Relaxed crystal structures

Ga4SnBi2Te (I-42m), relaxed in r2SCAN+rVV10:
{"group": "I-42m", "cell": {"a": 6.24, "c": 12.539}, "sites": [["Ga", "8i", 0.2412, 0.2412, 0.1228], ["Sn", "2a", 0, 0, 0], ["Bi", "4d", 0, 0.5, 0.25], ["Te", "2b", 0, 0, 0.5]]}

Ga4PbSb2Te (I-42m), relaxed in r2SCAN+rVV10:
{"group": "I-42m", "cell": {"a": 6.175, "c": 12.412}, "sites": [["Ga", "8i", 0.2447, 0.2447, 0.1278], ["Pb", "2a", 0, 0, 0], ["Sb", "4d", 0, 0.5, 0.25], ["Te", "2b", 0, 0, 0.5]]}

Ga4Al4SnSb6Te (F-43m), no spin, relaxed in r2SCAN+rVV10:
{"group": "F-43m", "cell": {"a": 12.293}, "sites": [["Sn", "4a", 0, 0, 0], ["Te", "4b", 0.5, 0.5, 0.5], ["Sb", "24g", 0.0057, 0.25, 0.25], ["Ga", "16e", 0.1209, 0.1209, 0.1209], ["Al", "16e", 0.6305, 0.6305, 0.6305]]}

Al4SnBi2Te (I-42m), relaxed in r2SCAN+rVV10:
{"group": "I-42m", "cell": {"a": 6.27, "c": 12.586}, "sites": [["Al", "8i", 0.2419, 0.2419, 0.1229], ["Sn", "2a", 0, 0, 0], ["Bi", "4d", 0, 0.5, 0.25], ["Te", "2b", 0, 0, 0.5]]}
